Relaxed structures from a DFT study of one NH3 molecule in hydrogenated amorphous silicon, with 10% H (modelled as H12Si108)

They can include metastable forms, forms that only their symmetry keeps from distorting, and reference structures, such as a clean host or a free molecule. Many lattices were held, and may come from another functional. Learned potentials proposed many of the starting structures, and made any amorphous part.

A cell of the film with one added NH3 (15 H, 1 N and 108 Si atoms), relaxed in r2SCAN+rVV10:
124
Lattice="12.8895 0.1706 -0.2173 0.1676 13.565 -0.2378 -0.2162 -0.2357 13.3633" pbc="T T T"
H 11.989 3.51 -0.226
Si 12.389 2.077 -0.138
Si 4.019 8.932 0.155
Si 11.51 10.674 0.191
Si 4.782 13.223 0.186
Si 6.189 6.168 0.394
Si 8.451 5.29 0.562
H 11.032 7.085 0.58
Si 9.555 7.346 0.645
Si 0.89 11.083 0.673
H 11.268 13.468 1.041
H 0.691 7.339 1.095
Si 3.171 3.385 1.242
Si 7.21 9.909 1.193
Si 8.549 13.318 1.217
H 1.842 4.079 1.254
Si 6.555 12.121 1.327
Si 5.697 8.173 1.586
Si 7.122 1.811 1.73
Si 11.993 0.974 1.848
Si 2.718 9.959 1.842
Si 4.763 5.008 1.853
H 12.596 8.313 1.935
Si 3.182 13.346 1.915
N 0.483 7.468 2.095
Si 0.951 12.846 2.164
Si 8.174 3.776 2.337
Si 9.091 9.043 2.278
H 0.12 6.571 2.444
Si 10.873 10.559 2.519
Si 3.374 1.838 3.007
H 10.934 6.549 2.958
Si 2.049 8.018 3.098
Si 9.66 12.596 3.168
H 12.801 4.741 3.273
Si 3.872 11.579 3.279
Si 3.611 6.346 3.368
Si 6.429 4.743 3.529
Si 5.994 12.541 3.538
Si 5.599 1.409 3.602
Si 10.709 1.049 3.761
Si 4.963 8.255 3.875
Si 9.36 2.879 4.132
Si 10.528 6.733 4.388
Si 8.666 8.146 4.395
Si 12.406 10.386 4.404
Si 0.678 12.28 4.466
Si 6.707 6.886 4.583
Si 7.968 12 4.721
Si 0.451 4.644 4.896
Si 2.765 4.759 5.01
Si 2.755 2.336 5.218
Si 5.92 3.185 5.202
Si 1.072 8.401 5.208
Si 2.847 12.029 5.296
Si 10.107 4.679 5.375
Si 12.171 0.7 5.466
Si 12.508 6.838 5.575
Si 7.911 2.182 5.838
Si 8.632 10.037 5.852
Si 0.525 2.552 5.979
H 11.263 4.194 6.193
Si 10.935 10.706 6.207
Si 7.574 0.039 6.651
Si 3.381 0.499 6.676
Si 6.787 6.313 6.846
Si 3.339 10.42 6.914
Si 11.379 12.951 6.892
Si 2.796 8.113 6.968
Si 5.33 4.507 7.15
Si 3.274 5.649 7.114
Si 8.836 5.257 7.188
Si 5.456 -0.042 7.695
Si 8.368 3.126 7.886
Si 12.086 7.316 7.861
Si 12.126 9.662 7.918
Si 7.381 10.076 7.907
Si 5.282 11.253 8.056
Si 9.425 13.345 8.055
Si 1.299 10.7 8.192
Si 0.821 2.899 8.3
Si 1.93 0.852 8.645
Si 6.671 7.923 8.578
Si 0.36 12.786 8.557
Si 10.166 6.258 8.773
Si 6.307 3.349 8.957
Si 2.143 4.72 9.048
Si 9.771 1.885 9.216
Si 8.954 11.323 9.275
Si 2.58 7.997 9.391
Si 11.874 2.969 9.6
Si 5.511 1.217 9.685
Si 0.808 6.529 9.673
Si 8.269 6.934 9.941
Si 11.117 10.473 9.892
Si 4.857 7.62 10.074
Si 2.209 10.109 10.221
Si 4.349 11.007 10.223
Si 12.332 12.488 10.442
Si 7.204 4.873 10.503
Si 3.289 1.009 10.618
Si 10.895 4.933 10.597
H 12.554 2.191 10.689
Si 3.351 4.574 11.205
Si 6.961 0.517 11.437
Si 8.98 1.77 11.38
Si 12.288 6.757 11.355
Si 8.075 11.856 11.368
Si 5.321 5.788 11.468
Si 5.089 9.352 11.615
Si 3.421 12.598 11.572
Si 11.044 8.884 11.685
Si 8.96 4.09 11.856
Si 8.847 8.101 11.9
Si 1.322 11.538 11.888
Si 10.816 0.403 11.972
H 2.373 5.333 12.056
Si 7.278 9.8 12.255
Si 3.634 2.559 12.388
H 0.168 6.249 12.816
Si 9.837 12.326 12.89
H 2.873 7.608 13.049
H 0.737 1.553 13.118
Si 5.588 1.384 13.165

A cell of the film with one added NH3 (15 H, 1 N and 108 Si atoms), relaxed in r2SCAN+rVV10:
124
Lattice="12.8895 0.1706 -0.2173 0.1676 13.565 -0.2378 -0.2162 -0.2357 13.3633" pbc="T T T"
H 12.067 3.503 -0.23
Si 12.423 2.056 -0.148
Si 4.024 8.966 0.135
Si 11.502 10.667 0.198
Si 4.804 13.217 0.192
Si 6.152 6.228 0.421
Si 8.419 5.322 0.573
H 11.033 7.088 0.607
Si 9.556 7.362 0.648
Si 0.88 11.065 0.704
H 11.316 13.47 1.042
H 1.841 3.753 1.081
H 1.473 6.301 1.1
Si 3.243 3.243 1.169
Si 7.259 9.966 1.161
Si 8.576 13.353 1.222
Si 6.582 12.16 1.353
Si 5.719 8.277 1.572
Si 7.127 1.85 1.72
Si 4.671 5.02 1.815
Si 2.716 9.94 1.837
Si 12.038 0.975 1.857
Si 3.232 13.271 1.948
H 0.913 5.003 1.956
N 1.316 5.942 2.051
Si 0.984 12.831 2.185
Si 9.09 9.055 2.276
Si 8.087 3.849 2.364
H 0.61 6.544 2.491
Si 10.893 10.542 2.524
Si 3.404 1.779 3.002
H 10.944 6.594 2.95
Si 2.979 6.043 3.065
Si 9.693 12.6 3.159
Si 3.997 11.514 3.314
H 12.616 4.568 3.414
Si 6.295 4.827 3.545
Si 5.633 1.441 3.605
Si 2.816 8.28 3.57
Si 6.037 12.603 3.573
Si 10.711 1.074 3.749
Si 5.133 8.787 3.864
Si 9.325 2.902 4.114
Si 10.494 6.764 4.371
Si 8.59 8.151 4.375
Si 12.435 10.351 4.394
Si 0.693 12.253 4.472
Si 6.529 6.998 4.589
Si 8.006 12.017 4.717
Si 0.311 4.558 5.009
Si 2.633 4.68 5.012
Si 2.706 2.28 5.197
Si 5.89 3.22 5.206
Si 1.132 8.392 5.241
Si 10.055 4.711 5.349
Si 2.872 11.993 5.283
Si 12.146 0.653 5.471
Si 12.492 6.848 5.565
Si 7.89 2.216 5.834
Si 8.628 10.037 5.839
Si 0.499 2.469 6.039
H 11.211 4.223 6.168
Si 10.945 10.671 6.198
Si 7.587 0.059 6.635
Si 3.381 0.471 6.669
Si 6.734 6.346 6.841
Si 3.341 10.405 6.931
Si 11.371 12.914 6.895
Si 3.243 5.665 7.069
Si 2.744 8.113 7.062
Si 5.295 4.519 7.158
Si 8.797 5.296 7.167
Si 5.47 -0.043 7.673
Si 8.35 3.161 7.882
Si 12.087 7.32 7.863
Si 12.128 9.658 7.926
Si 7.385 10.083 7.902
Si 9.426 13.361 8.046
Si 5.287 11.258 8.051
Si 1.298 10.69 8.206
Si 0.836 2.867 8.337
Si 1.944 0.821 8.649
Si 6.661 7.936 8.587
Si 0.359 12.775 8.561
Si 10.151 6.269 8.759
Si 6.289 3.363 8.962
Si 2.139 4.719 9.028
Si 9.766 1.91 9.197
Si 8.964 11.337 9.26
Si 2.58 7.99 9.458
Si 11.866 2.975 9.608
Si 5.533 1.204 9.665
Si 0.799 6.517 9.684
Si 8.26 6.939 9.944
Si 11.118 10.48 9.89
Si 4.862 7.63 10.091
Si 2.205 10.117 10.241
Si 4.349 11.009 10.215
Si 7.191 4.881 10.517
Si 12.341 12.487 10.454
Si 3.319 0.965 10.596
Si 10.875 4.942 10.59
H 12.517 2.189 10.708
Si 3.365 4.564 11.186
Si 6.986 0.51 11.416
Si 8.99 1.781 11.367
Si 12.268 6.763 11.357
Si 8.102 11.87 11.351
Si 5.313 5.812 11.485
Si 5.108 9.372 11.608
Si 3.431 12.582 11.59
Si 11.044 8.895 11.681
Si 8.946 4.097 11.87
Si 8.851 8.11 11.896
Si 1.327 11.535 11.918
Si 10.819 0.41 11.968
H 2.352 5.265 12.053
Si 7.299 9.826 12.227
Si 3.701 2.526 12.318
H 0.117 6.278 12.838
Si 9.851 12.333 12.893
H 2.948 7.583 13.036
Si 5.62 1.365 13.144
H 0.761 1.492 13.078

A cell of the film with one added NH3 (15 H, 1 N and 108 Si atoms), relaxed in r2SCAN+rVV10:
124
Lattice="12.8895 0.1706 -0.2173 0.1676 13.565 -0.2378 -0.2162 -0.2357 13.3633" pbc="T T T"
H 12.113 3.483 -0.257
Si 12.444 2.04 -0.107
Si 4.018 9.087 0.171
Si 4.789 13.252 0.207
Si 11.502 10.716 0.257
Si 6.264 6.358 0.526
Si 8.48 5.357 0.676
H 11.091 7.167 0.697
Si 9.611 7.392 0.739
Si 0.874 11.176 0.69
H 1.792 3.822 0.91
Si 3.195 3.372 1.129
H 11.219 13.535 1.117
Si 7.253 10.022 1.241
Si 8.57 13.398 1.28
Si 6.564 12.216 1.383
Si 5.675 8.396 1.671
Si 7.112 1.876 1.808
Si 4.635 5.198 1.78
Si 2.707 10.143 1.835
Si 11.949 1.038 1.92
Si 2.913 0.098 2.088
Si 2.507 6.2 2.187
Si 0.924 12.916 2.215
Si 9.094 9.089 2.333
Si 8.049 3.891 2.453
Si 10.868 10.602 2.561
H 10.979 6.573 2.988
Si 3.31 2.095 3.212
Si 3.797 11.912 3.238
Si 9.663 12.637 3.229
Si 2.631 8.283 3.356
Si 5.572 1.496 3.636
H 12.154 4.356 3.625
Si 5.984 12.651 3.572
Si 6.296 4.855 3.737
Si 2.304 4.418 3.767
Si 10.691 1.115 3.856
Si 4.047 5.879 4.148
Si 4.921 8.474 4.114
Si 9.275 2.93 4.224
Si 10.604 6.765 4.423
Si 12.393 10.35 4.384
Si 8.735 8.198 4.464
Si 0.71 12.223 4.515
Si 6.71 7.013 4.738
Si 7.947 12.037 4.753
Si 0.284 4.393 4.921
Si 1.085 8.428 5.144
Si 5.76 3.179 5.33
Si 10.077 4.734 5.425
Si 2.9 11.908 5.361
Si 12.212 0.679 5.522
Si 2.95 2.194 5.59
Si 12.635 6.771 5.579
Si 7.812 2.211 5.901
Si 8.658 10.082 5.887
Si 4.272 10.059 6.08
Si 0.673 2.445 6.152
H 11.275 4.235 6.189
Si 10.956 10.681 6.231
Si 7.589 0.049 6.688
H 3.085 4.352 6.704
Si 3.365 0.258 6.845
Si 11.378 12.925 6.926
Si 6.731 6.36 6.983
Si 2.437 8.995 7.06
H 3.437 5.929 7.205
Si 5.404 4.457 7.3
Si 8.796 5.257 7.255
N 3.597 4.934 7.413
Si 5.668 13.415 7.507
Si 12.116 7.194 7.891
Si 5.455 11.11 7.934
Si 8.318 3.127 7.952
Si 11.941 9.538 8.012
Si 7.555 10.045 8.007
Si 9.431 13.356 8.099
Si 1.091 10.504 8.242
H 3.149 4.732 8.332
Si 0.857 2.801 8.47
Si 0.358 12.684 8.568
Si 6.771 7.934 8.72
Si 1.934 0.725 8.758
Si 10.191 6.19 8.84
Si 6.299 3.3 9.117
Si 9.77 1.899 9.238
Si 2.666 7.895 9.283
Si 9.006 11.36 9.368
Si 5.55 1.112 9.742
Si 11.888 2.936 9.706
Si 0.846 6.467 9.72
Si 11.087 10.45 9.995
Si 8.342 6.892 10.058
Si 4.9 7.595 10.117
Si 4.296 10.945 10.053
Si 1.472 4.267 10.173
Si 2.181 9.993 10.197
Si 12.369 12.422 10.474
Si 7.241 4.844 10.646
Si 3.342 0.962 10.667
Si 10.965 4.925 10.691
H 12.428 2.054 10.788
Si 9.034 1.761 11.423
Si 12.331 6.843 11.416
Si 8.1 11.859 11.441
Si 7.024 0.498 11.502
Si 3.397 4.602 11.514
Si 5.387 5.83 11.597
Si 5.076 9.398 11.586
Si 3.494 12.524 11.559
Si 11.039 8.904 11.789
Si 1.385 11.491 11.893
Si 10.867 0.375 12.001
Si 9.019 4.079 11.976
Si 8.848 8.113 11.994
Si 7.265 9.82 12.289
Si 3.781 2.483 12.402
H 2.641 5.379 12.557
H 0.199 6.345 12.884
Si 9.853 12.354 12.955
H 2.899 7.719 13.137
H 0.792 1.421 13.195
Si 5.667 1.361 13.211

A cell of the film with one added NH3 (15 H, 1 N and 108 Si atoms), relaxed in r2SCAN+rVV10:
124
Lattice="12.8895 0.1706 -0.2173 0.1676 13.565 -0.2378 -0.2162 -0.2357 13.3633" pbc="T T T"
H 12.038 3.527 -0.234
Si 12.445 2.1 -0.113
Si 4.898 13.174 0.091
Si 4.033 9.043 0.173
Si 11.506 10.699 0.256
Si 6.21 6.337 0.519
Si 8.453 5.353 0.658
H 11.083 7.133 0.683
Si 9.605 7.374 0.719
Si 0.891 11.101 0.725
H 2.028 3.777 1.08
H 11.318 13.508 1.101
Si 3.426 3.227 1.202
Si 7.294 10.009 1.216
Si 6.641 12.203 1.349
Si 8.63 13.406 1.256
Si 5.702 8.41 1.679
Si 3.215 13.358 1.737
Si 7.167 1.868 1.79
Si 4.695 5.095 1.834
Si 12.035 1.037 1.889
Si 2.71 9.984 1.889
Si 0.993 12.894 2.182
Si 9.105 9.06 2.332
Si 8.084 3.899 2.46
Si 10.88 10.584 2.567
Si 0.982 4.312 2.795
Si 2.725 5.996 2.763
Si 3.485 1.74 2.986
H 10.996 6.676 3.062
Si 3.874 11.716 3.216
Si 9.694 12.626 3.204
Si 2.642 8.183 3.481
Si 5.669 1.368 3.635
Si 6.251 4.85 3.604
H 12.666 5.148 3.611
Si 6.037 12.549 3.555
Si 10.733 1.103 3.797
Si 4.892 8.597 4.113
Si 9.358 2.934 4.179
Si 8.578 8.159 4.435
Si 12.418 10.415 4.393
Si 10.515 6.8 4.473
Si 0.745 12.287 4.5
Si 2.623 4.565 4.625
Si 6.527 6.966 4.72
Si 7.995 12.015 4.743
Si 2.669 2.205 5.13
Si 5.864 3.174 5.22
Si 1.057 8.489 5.2
Si 0.45 4.766 5.299
Si 2.947 12.045 5.31
Si 10.097 4.732 5.427
Si 12.177 0.693 5.519
Si 12.468 6.996 5.741
Si 7.899 2.228 5.87
Si 8.656 10.051 5.867
Si 0.527 2.54 6.068
Si 4.219 10.155 6.079
Si 10.951 10.675 6.227
H 11.238 4.268 6.279
Si 7.618 0.063 6.65
Si 3.413 0.496 6.712
H 3.217 5.321 6.772
Si 11.371 12.926 6.926
Si 6.703 6.295 6.955
Si 2.424 9.038 7.08
Si 8.793 5.265 7.238
Si 5.425 4.334 7.26
Si 5.682 13.493 7.447
N 3.698 4.966 7.627
Si 8.378 3.124 7.938
Si 5.46 11.172 7.884
Si 12.05 7.311 8.022
Si 7.539 10.051 7.977
H 3.038 4.287 8.063
Si 11.941 9.628 8.061
Si 9.429 13.367 8.094
H 3.758 5.746 8.304
Si 1.1 10.558 8.25
Si 0.868 2.847 8.415
Si 0.385 12.739 8.553
Si 1.97 0.793 8.684
Si 6.728 7.922 8.673
Si 10.148 6.214 8.85
Si 6.36 3.265 9.097
Si 9.828 1.902 9.221
Si 2.644 7.925 9.29
Si 9.001 11.367 9.354
Si 5.58 1.107 9.727
Si 11.933 2.978 9.695
Si 0.837 6.494 9.75
Si 8.291 6.901 10.043
Si 11.092 10.521 10.03
Si 4.311 10.939 10.002
Si 4.888 7.607 10.111
Si 1.472 4.291 10.155
Si 2.185 10.022 10.195
Si 12.417 12.469 10.487
Si 3.359 0.976 10.627
Si 7.217 4.846 10.635
Si 10.95 4.945 10.684
H 12.473 2.09 10.769
Si 9.057 1.768 11.393
Si 12.324 6.85 11.443
Si 8.124 11.859 11.436
Si 7.063 0.489 11.476
Si 3.38 4.605 11.525
Si 3.523 12.518 11.484
Si 5.359 5.843 11.579
Si 5.08 9.414 11.574
Si 11.036 8.915 11.778
Si 1.415 11.485 11.924
Si 10.899 0.407 11.998
Si 9.005 4.085 11.961
Si 8.851 8.111 11.975
Si 7.275 9.816 12.268
Si 3.822 2.497 12.375
H 2.627 5.299 12.631
H 0.156 6.345 12.928
Si 9.896 12.358 12.935
H 2.969 7.638 13.125
Si 5.712 1.357 13.184
H 0.796 1.559 13.164

A cell of the film (12 H and 108 Si atoms), relaxed in r2SCAN+rVV10:
120
Lattice="12.8895 0.1706 -0.2173 0.1676 13.565 -0.2378 -0.2162 -0.2357 13.3633" pbc="T T T"
Si 12.405 2.088 -0.144
Si 4.014 9.042 0.099
Si 4.832 13.235 0.113
Si 11.494 10.653 0.196
Si 6.233 6.315 0.499
Si 8.506 5.35 0.611
H 11.097 7.193 0.674
Si 9.612 7.392 0.692
Si 0.859 11.146 0.651
H 11.237 13.535 1.058
Si 7.254 9.996 1.162
Si 8.595 13.377 1.198
Si 3.199 3.429 1.342
H 1.854 4.082 1.307
Si 6.596 12.186 1.297
Si 5.669 8.386 1.608
Si 7.184 1.876 1.652
Si 2.741 10.124 1.75
Si 3.147 13.514 1.777
Si 11.967 1.034 1.864
Si 4.761 5.123 1.907
Si 0.944 12.912 2.143
Si 9.03 9.035 2.325
Si 8.197 3.849 2.38
Si 10.81 10.567 2.512
H 10.762 6.484 2.961
Si 3.43 1.888 3.098
Si 3.836 11.811 3.17
Si 9.655 12.626 3.167
Si 2.393 8.342 3.252
Si 5.69 1.377 3.439
Si 3.373 6.324 3.361
Si 6.42 4.811 3.541
Si 6.019 12.573 3.493
H 0.321 4.625 3.556
Si 10.714 1.077 3.804
Si 4.823 8.444 3.982
Si 9.345 2.896 4.201
Si 12.338 10.422 4.325
Si 10.41 6.72 4.394
Si 8.51 8.122 4.454
Si 0.699 12.264 4.454
Si 7.955 12.01 4.713
Si 6.461 6.868 4.778
Si 5.978 3.075 4.985
Si 0.642 4.771 5.017
Si 0.962 8.495 5.108
Si 2.876 11.852 5.274
Si 2.714 1.999 5.376
Si 12.216 0.739 5.485
Si 9.987 4.72 5.471
Si 2.815 5.697 5.5
Si 12.432 6.888 5.515
Si 8.622 10.045 5.844
Si 7.864 2.184 5.9
Si 4.044 3.76 5.997
Si 4.155 9.984 6.018
Si 0.575 2.631 6.073
Si 10.913 10.694 6.184
H 11.119 4.302 6.364
Si 7.568 0.027 6.652
Si 3.33 0.201 6.754
Si 11.36 12.952 6.867
Si 2.379 8.876 7
Si 6.355 6.255 7.084
Si 8.549 5.292 7.2
Si 5.632 13.425 7.447
Si 12.04 7.243 7.83
Si 5.409 11.094 7.839
Si 8.222 3.157 7.942
Si 4.663 4.628 8.023
Si 11.954 9.592 7.964
Si 7.519 10.053 7.959
Si 1.121 10.549 8.132
Si 9.427 13.383 8.055
Si 0.989 2.867 8.392
Si 0.336 12.707 8.513
Si 1.94 0.729 8.695
Si 10.069 6.208 8.732
Si 6.705 7.949 8.677
Si 9.768 1.958 9.168
Si 6.23 3.284 9.153
Si 2.442 4.618 9.239
Si 2.638 7.963 9.248
Si 8.987 11.377 9.313
Si 0.902 6.448 9.541
Si 11.921 3.001 9.582
Si 5.492 1.098 9.717
Si 11.083 10.482 9.939
Si 8.253 6.873 10.023
Si 4.282 10.944 9.991
Si 4.861 7.609 10.095
Si 2.149 10.045 10.128
Si 12.368 12.449 10.428
Si 10.905 4.945 10.559
Si 3.287 0.977 10.673
H 12.487 2.185 10.709
Si 7.182 4.817 10.672
Si 12.366 6.748 11.274
Si 7.009 0.506 11.423
Si 9.036 1.769 11.356
Si 8.094 11.863 11.396
Si 3.323 4.608 11.479
Si 5.075 9.411 11.537
Si 3.485 12.516 11.499
Si 5.311 5.842 11.59
Si 11.07 8.864 11.673
Si 9.024 4.088 11.922
Si 8.873 8.094 11.93
Si 1.37 11.497 11.854
Si 10.866 0.39 11.952
Si 7.281 9.8 12.219
H 2.363 5.327 12.378
Si 3.653 2.53 12.48
H 0.174 6.244 12.77
Si 9.875 12.326 12.885
Si 5.643 1.404 13.118
H 11.793 3.282 13.087
H 2.901 7.674 13.061
H 0.762 1.554 13.151

A cell of the film with one added NH3 (15 H, 1 N and 108 Si atoms), relaxed in r2SCAN+rVV10:
124
Lattice="13.5731 0.2809 -0.1255 0.2768 13.2642 -0.0296 -0.1275 -0.0315 12.9481" pbc="T T T"
Si 2.885 10.159 0.027
Si 12.755 11.536 0.002
Si 0.38 1.568 0.107
H 12.416 10.095 0.128
H 11.333 1.012 0.154
Si 1.56 3.503 0.379
Si 7.258 3.358 0.455
Si 10.773 2.319 0.599
H 12.47 7.923 0.589
H 11.867 3.32 0.718
Si 6.816 7.268 1.145
Si 8.732 8.673 1.052
Si 0.289 7.341 1.162
Si 9.042 12.69 1.192
Si 7.183 1.149 1.402
Si 3.36 2.353 1.429
Si 7.625 10.757 1.359
H 11.903 5.916 1.836
Si 0.861 5.175 1.867
Si 3.12 5.789 1.886
Si 7.41 5.104 1.968
Si 2.925 11.353 2.11
Si 12.786 12.32 2.216
Si 0.18 0.779 2.397
H 11.397 9.559 2.419
Si 2.563 0.464 2.576
Si 10.414 1.923 2.826
Si 10.329 8.571 2.778
Si 10.545 12.846 2.935
Si 3.91 3.962 3.041
Si 11.158 6.392 3.033
Si 1.099 8.534 3.008
Si 5.689 8.074 3.098
Si 3.343 7.638 3.244
Si 0.93 10.818 3.311
Si 9.278 5.18 3.445
Si 6.533 10.244 3.416
Si 6.544 0.756 3.611
Si 12.559 2.474 3.72
Si 5.981 4.581 3.751
Si 4.429 11.066 3.877
Si 0.264 4.188 4.001
Si 4.319 0.106 4.192
Si 9.121 3.021 4.392
Si 8.798 12.798 4.587
Si 6.851 2.744 4.789
Si 6.353 6.62 4.837
Si 2.479 4.105 4.925
Si 12.556 6.138 4.912
Si 0.564 7.509 5.001
Si 9.557 8.894 4.982
Si 8.641 6.665 5.124
Si 2.656 6.532 5.243
Si 7.959 10.638 5.266
Si 1.184 11.115 5.671
Si 9.642 1.243 5.866
Si 12.024 1.554 5.858
Si 3.452 10.384 5.916
Si 4.435 0.705 6.44
Si 13.696 9.43 6.459
Si 11.326 8.881 6.581
Si 3.033 2.634 6.713
Si 3.536 8.129 6.694
Si 0.492 13.176 6.745
Si 5.565 7.181 6.913
H 11.994 11.131 6.901
H 11.355 12.668 6.872
Si 6.205 2.201 7.018
Si 11.651 6.615 7.064
Si 9.404 5.917 7.179
Si 6.851 10.773 7.409
Si 4.634 11.769 7.438
N 11.674 11.911 7.504
Si 8.396 1.801 7.765
Si 1.424 1.535 7.934
Si 11.579 2.694 7.904
H 10.845 11.574 8.021
Si 4.576 3.46 8.244
Si 9.543 3.808 8.268
Si 6.549 8.655 8.38
Si 4.781 5.754 8.607
Si 8.623 7.613 8.602
Si 10.148 9.397 8.573
Si 13.072 12.638 8.559
Si 0.89 8.559 8.81
Si 3.156 7.63 8.939
Si 8.595 11.257 8.913
Si 12.837 7.157 9.124
Si -0.027 2.877 9.164
Si 8.926 0.28 9.457
Si 3.387 11.76 9.457
Si 11.27 0.956 9.571
Si 1.102 10.815 9.653
Si 2.562 0.744 9.771
Si 0.298 4.964 10.146
Si 4.941 8.579 10.236
Si 11.326 8.57 10.429
Si 3.887 2.712 10.525
Si 9.757 4.531 10.514
Si 6.31 5.553 10.472
Si 8.47 6.459 10.589
Si 7.552 1.425 11.03
Si 12.544 2.281 11.025
H 12.29 9.525 11.04
Si 8.298 10.412 11.082
Si 6.089 3.364 11.222
Si 11.981 4.548 11.248
H 1.151 8.19 11.247
Si 4.377 10.56 11.291
Si 2.319 4.418 11.37
Si 9.283 8.32 11.734
H 9.461 11.158 11.665
Si 1.811 0.25 11.927
Si 1.109 11.38 11.936
Si 5.428 7.031 12.024
Si 8.981 2.941 12.097
H 11.571 12.132 12.104
Si 6.421 11.192 12.264
Si 3.92 1.224 12.423
Si 6.039 0.242 12.452
H 11.923 5.124 12.625
Si 3.315 6.215 12.556
Si 1.801 7.985 12.59
H 9.527 12.717 12.786

A cell of the film with one added NH3 (15 H, 1 N and 108 Si atoms), relaxed in r2SCAN+rVV10:
124
Lattice="13.5731 0.2809 -0.1255 0.2768 13.2642 -0.0296 -0.1275 -0.0315 12.9481" pbc="T T T"
Si 12.758 11.507 0.032
Si 0.347 1.565 0.089
Si 2.937 10.12 0.095
H 11.316 1.019 0.16
H 12.359 10.082 0.168
Si 1.525 3.51 0.348
Si 7.276 3.378 0.468
Si 10.775 2.331 0.612
H 12.47 7.914 0.586
H 11.878 3.325 0.707
Si 8.75 8.687 1.047
Si 6.837 7.276 1.142
Si 0.282 7.327 1.173
Si 9.023 12.712 1.175
Si 3.371 2.327 1.268
Si 7.631 10.766 1.342
Si 7.142 1.161 1.378
H 11.903 5.943 1.849
Si 0.858 5.161 1.871
Si 3.116 5.788 1.881
Si 7.44 5.122 1.976
Si 2.918 11.342 2.139
Si 12.785 12.326 2.229
Si 0.174 0.793 2.382
Si 2.58 0.471 2.501
H 11.378 9.582 2.454
Si 10.411 1.961 2.845
Si 10.313 8.586 2.807
Si 3.931 3.917 2.937
Si 10.521 12.887 2.914
Si 1.092 8.515 3.02
Si 11.176 6.414 3.058
Si 5.691 8.081 3.083
Si 3.349 7.64 3.236
Si 0.921 10.799 3.332
Si 6.519 10.258 3.387
Si 9.294 5.198 3.463
Si 6.509 0.788 3.603
Si 5.968 4.591 3.722
Si 12.565 2.46 3.756
Si 4.431 11.073 3.887
Si 0.261 4.185 4.018
Si 4.304 0.118 4.175
Si 9.101 3.048 4.415
Si 8.737 12.826 4.55
Si 6.818 2.771 4.802
Si 6.346 6.627 4.822
Si 2.516 4.077 4.853
Si 12.562 6.146 4.945
Si 0.595 7.494 5.026
Si 9.537 8.898 5.015
Si 8.634 6.676 5.135
Si 2.691 6.516 5.226
Si 7.914 10.645 5.244
H 11.555 11.556 5.23
Si 1.218 11.081 5.68
Si 9.617 1.246 5.853
Si 11.975 1.493 5.871
Si 3.477 10.373 5.925
N 11.26 11.291 6.177
H 10.319 11.676 6.311
Si 4.425 0.681 6.435
Si 11.362 9.201 6.548
Si 0.182 9.133 6.611
Si 3.042 2.622 6.667
Si 3.554 8.107 6.706
H 11.882 11.777 6.836
Si 0.403 13.079 6.764
Si 5.588 7.163 6.92
Si 6.19 2.169 7.045
Si 11.615 6.779 7.017
Si 9.435 5.95 7.18
Si 6.842 10.782 7.417
Si 4.613 11.759 7.472
Si 1.38 1.567 7.822
Si 8.398 1.822 7.764
Si 11.562 2.646 7.915
Si 4.526 3.425 8.27
Si 9.551 3.826 8.264
Si 6.579 8.652 8.384
Si 4.811 5.73 8.62
Si 8.7 7.69 8.576
Si 10.22 9.512 8.57
Si 0.909 8.443 8.8
Si 8.621 11.285 8.882
Si 13.447 12.748 8.854
Si 13.534 3.166 9.006
Si 3.183 7.582 8.955
Si 12.775 7.149 9.088
Si 8.937 0.279 9.423
Si 11.281 0.855 9.531
Si 3.317 11.574 9.462
Si 1.682 0.23 9.676
Si 1.113 10.605 9.73
Si 0.261 4.978 10.113
Si 4.965 8.569 10.243
Si 11.342 8.608 10.423
Si 9.764 4.55 10.511
Si 6.368 5.597 10.457
Si 3.946 2.955 10.574
Si 8.519 6.51 10.555
Si 7.589 1.439 11.008
Si 12.517 2.248 10.977
H 12.34 9.499 11.076
Si 8.315 10.442 11.055
Si 6.163 3.418 11.233
Si 11.983 4.527 11.239
H 1.176 8.212 11.272
Si 4.389 10.536 11.326
Si 2.27 4.518 11.375
H 9.466 11.199 11.646
Si 9.303 8.358 11.73
Si 1.795 0.213 11.972
Si 5.448 7.031 12.027
Si 1.141 11.294 12.002
Si 8.999 2.958 12.099
H 11.619 12.142 12.109
Si 3.911 1.213 12.179
Si 6.44 11.206 12.245
Si 6.05 0.264 12.39
H 11.949 5.104 12.616
Si 3.322 6.253 12.571
Si 1.803 7.993 12.622
H 9.513 12.747 12.771
